Relaxed structures: P4/mmm FeNi(100) on Pm-3m SrZrO3(110)

3 cells of FeNi(100) on 1 of SrZrO3(110), with [011] along [001]; the film is strained by −4.3% and −4.4% in the plane and +4.8% along its normal. The learned potential PET-MAD placed the film on the substrate, for up to three pairs of terminations. DFT then relaxed up to 6 Å on each side of the interface, with the rest of the substrate held and the rest of the film rigid, and the same atoms of each slab alone.

The interface (15 Fe, 15 Ni, 21 O, 7 Sr and 7 Zr atoms), relaxed in r2SCAN+rVV10:
65
Lattice="4.1398 0 0 0 5.8546 0 0 0 46.08" pbc="T T F"
O 2.075 4.827 6.783
O 0.002 2.68 7.491
Sr 0.002 0.119 7.64
Zr 2.072 3.133 7.694
O 2.071 1.164 8.853
O 2.069 4.005 9.454
Zr 2.07 0.033 10.531
O 0.001 5.761 10.572
Sr 0 3.079 10.738
O 2.07 1.464 12.048
O 2.07 4.391 12.048
Sr 0 0 13.511
O 0 2.927 13.511
Zr 2.07 2.927 13.511
O 2.07 1.464 14.975
O 2.07 4.391 14.975
O 0 0 16.439
Zr 2.07 0 16.439
Sr 0 2.927 16.439
O 2.07 1.464 17.902
O 2.07 4.391 17.902
Sr 0 0 19.366
O 0 2.927 19.366
Zr 2.07 2.927 19.366
O 2.07 1.464 20.83
O 2.07 4.391 20.83
O 0.002 0.001 22.309
Sr 4.136 2.979 22.266
Zr 2.071 5.853 22.305
O 2.104 4.131 23.538
O 2.05 1.32 23.921
Sr 0.003 0.066 24.997
O 4.139 2.781 25.289
Zr 2.063 3.004 25.287
O 2.035 4.949 26.101
Fe 4.044 2.384 27.433
Fe 2.545 0.458 27.609
Fe 1.319 4.321 27.78
Ni 0.485 0.446 28.872
Ni 1.959 2.343 28.884
Ni 3.356 4.28 28.967
Fe 2.598 0.389 30.215
Fe 4.018 2.351 30.201
Fe 1.247 4.312 30.272
Ni 0.534 0.409 31.533
Ni 1.94 2.341 31.53
Ni 3.313 4.295 31.553
Fe 2.613 0.394 32.841
Fe 4.003 2.348 32.845
Fe 1.238 4.3 32.849
Ni 0.547 0.394 34.146
Ni 1.927 2.345 34.146
Ni 3.307 4.297 34.146
Fe 2.617 0.394 35.455
Fe 3.997 2.345 35.455
Fe 1.237 4.297 35.455
Ni 0.547 0.394 36.764
Ni 1.927 2.345 36.764
Ni 3.307 4.297 36.764
Fe 2.617 0.394 38.073
Fe 3.997 2.345 38.073
Fe 1.237 4.297 38.073
Ni 0.547 0.394 39.382
Ni 1.927 2.345 39.382
Ni 3.307 4.297 39.382

The slab of Pm-3m SrZrO3(110) alone (21 O, 7 Sr and 7 Zr atoms), relaxed in r2SCAN+rVV10:
35
Lattice="4.1398 0 0 0 5.8546 0 0 0 33.6" pbc="T T F"
O 2.075 4.827 7.144
O 0.002 2.68 7.853
Sr 0.002 0.119 8.001
Zr 2.072 3.133 8.056
O 2.071 1.164 9.215
O 2.069 4.005 9.816
Zr 2.07 0.033 10.893
O 0.001 5.761 10.934
Sr 0 3.079 11.099
O 2.07 1.464 12.409
O 2.07 4.391 12.409
Sr 0 0 13.873
O 0 2.927 13.873
Zr 2.07 2.927 13.873
O 2.07 1.464 15.337
O 2.07 4.391 15.337
O 0 0 16.8
Zr 2.07 0 16.8
Sr 0 2.927 16.8
O 2.07 1.464 18.264
O 2.07 4.391 18.264
Sr 0 0 19.728
O 0 2.927 19.728
Zr 2.07 2.927 19.728
O 2.07 1.464 21.191
O 2.07 4.391 21.191
Sr 0 3.057 22.511
Zr 2.07 0.029 22.702
O 0 5.78 22.667
O 2.07 4.012 23.784
O 2.07 1.177 24.378
Zr 2.07 3.133 25.541
Sr 0 0.128 25.601
O 0 2.682 25.741
O 2.07 4.824 26.452

The strained slab of P4/mmm FeNi(100) alone (15 Fe and 15 Ni atoms), relaxed in r2SCAN+rVV10:
30
Lattice="4.1398 0 0 0 5.8546 0 0 0 25.6" pbc="T T F"
Fe 2.322 0.242 7.025
Fe 3.702 2.193 7.025
Fe 0.942 4.145 7.025
Ni 0.253 0.242 8.213
Ni 1.632 2.193 8.213
Ni 3.012 4.145 8.213
Fe 2.322 0.242 9.528
Fe 3.702 2.193 9.528
Fe 0.943 4.145 9.528
Ni 0.253 0.242 10.84
Ni 1.632 2.193 10.84
Ni 3.012 4.145 10.84
Fe 2.322 0.242 12.141
Fe 3.702 2.193 12.141
Fe 0.943 4.145 12.141
Ni 0.253 0.242 13.454
Ni 1.632 2.193 13.454
Ni 3.012 4.145 13.454
Fe 2.322 0.242 14.763
Fe 3.702 2.193 14.763
Fe 0.943 4.145 14.763
Ni 0.253 0.242 16.072
Ni 1.632 2.193 16.072
Ni 3.012 4.145 16.072
Fe 2.322 0.242 17.381
Fe 3.702 2.193 17.381
Fe 0.943 4.145 17.381
Ni 0.253 0.242 18.69
Ni 1.632 2.193 18.69
Ni 3.012 4.145 18.69

The interface (15 Fe, 15 Ni, 21 O, 7 Sr and 7 Zr atoms), relaxed in r2SCAN+rVV10:
65
Lattice="4.1398 0 0 0 5.8546 0 0 0 46.08" pbc="T T F"
O 2.075 4.827 6.814
O 0.002 2.68 7.522
Sr 0.002 0.119 7.67
Zr 2.072 3.133 7.725
O 2.071 1.164 8.884
O 2.069 4.005 9.485
Zr 2.07 0.033 10.562
O 0.001 5.761 10.603
Sr 0 3.079 10.768
O 2.07 1.464 12.079
O 2.07 4.391 12.079
Sr 0 0 13.542
O 0 2.927 13.542
Zr 2.07 2.927 13.542
O 2.07 1.464 15.006
O 2.07 4.391 15.006
O 0 0 16.47
Zr 2.07 0 16.47
Sr 0 2.927 16.47
O 2.07 1.464 17.933
O 2.07 4.391 17.933
Sr 0 0 19.397
O 0 2.927 19.397
Zr 2.07 2.927 19.397
O 2.07 1.464 20.86
O 2.07 4.391 20.86
Zr 2.063 0.003 22.34
Sr 4.13 3.004 22.28
O 4.132 5.828 22.339
O 2.066 4.099 23.547
O 2.044 1.311 23.956
Sr 4.139 0.11 25.047
O 4.111 2.739 25.3
Zr 2.047 3.024 25.308
O 2.02 4.961 26.052
Ni 4.014 2.375 27.369
Ni 2.473 0.422 27.51
Ni 1.222 4.355 27.669
Fe 1.915 2.358 28.716
Fe 0.403 0.472 28.778
Fe 3.293 4.301 28.815
Ni 2.521 0.428 30.102
Ni 3.947 2.368 30.097
Ni 1.178 4.314 30.129
Fe 0.465 0.414 31.423
Fe 1.865 2.367 31.413
Fe 3.237 4.322 31.434
Ni 2.539 0.417 32.723
Ni 3.928 2.365 32.717
Ni 1.164 4.317 32.728
Fe 0.473 0.414 34.03
Fe 1.853 2.366 34.03
Fe 3.233 4.317 34.03
Ni 2.543 0.414 35.339
Ni 3.923 2.366 35.339
Ni 1.163 4.317 35.339
Fe 0.473 0.414 36.648
Fe 1.853 2.366 36.648
Fe 3.233 4.317 36.648
Ni 2.543 0.414 37.957
Ni 3.923 2.366 37.957
Ni 1.163 4.317 37.957
Fe 0.473 0.414 39.266
Fe 1.853 2.366 39.266
Fe 3.233 4.317 39.266

The strained slab of P4/mmm FeNi(100) alone (15 Fe and 15 Ni atoms), relaxed in r2SCAN+rVV10:
30
Lattice="4.1398 0 0 0 5.8546 0 0 0 25.6" pbc="T T F"
Ni 2.522 0.41 6.974
Ni 3.901 2.362 6.974
Ni 1.142 4.314 6.974
Fe 0.452 0.41 8.181
Fe 1.831 2.362 8.181
Fe 3.212 4.313 8.181
Ni 2.522 0.41 9.53
Ni 3.901 2.362 9.53
Ni 1.142 4.314 9.53
Fe 0.452 0.41 10.844
Fe 1.832 2.362 10.844
Fe 3.212 4.314 10.844
Ni 2.522 0.41 12.147
Ni 3.901 2.362 12.147
Ni 1.142 4.314 12.147
Fe 0.452 0.41 13.454
Fe 1.832 2.362 13.454
Fe 3.212 4.314 13.454
Ni 2.522 0.41 14.763
Ni 3.902 2.362 14.763
Ni 1.142 4.314 14.763
Fe 0.452 0.41 16.072
Fe 1.832 2.362 16.072
Fe 3.212 4.314 16.072
Ni 2.522 0.41 17.381
Ni 3.902 2.362 17.381
Ni 1.142 4.314 17.381
Fe 0.452 0.41 18.69
Fe 1.832 2.362 18.69
Fe 3.212 4.314 18.69
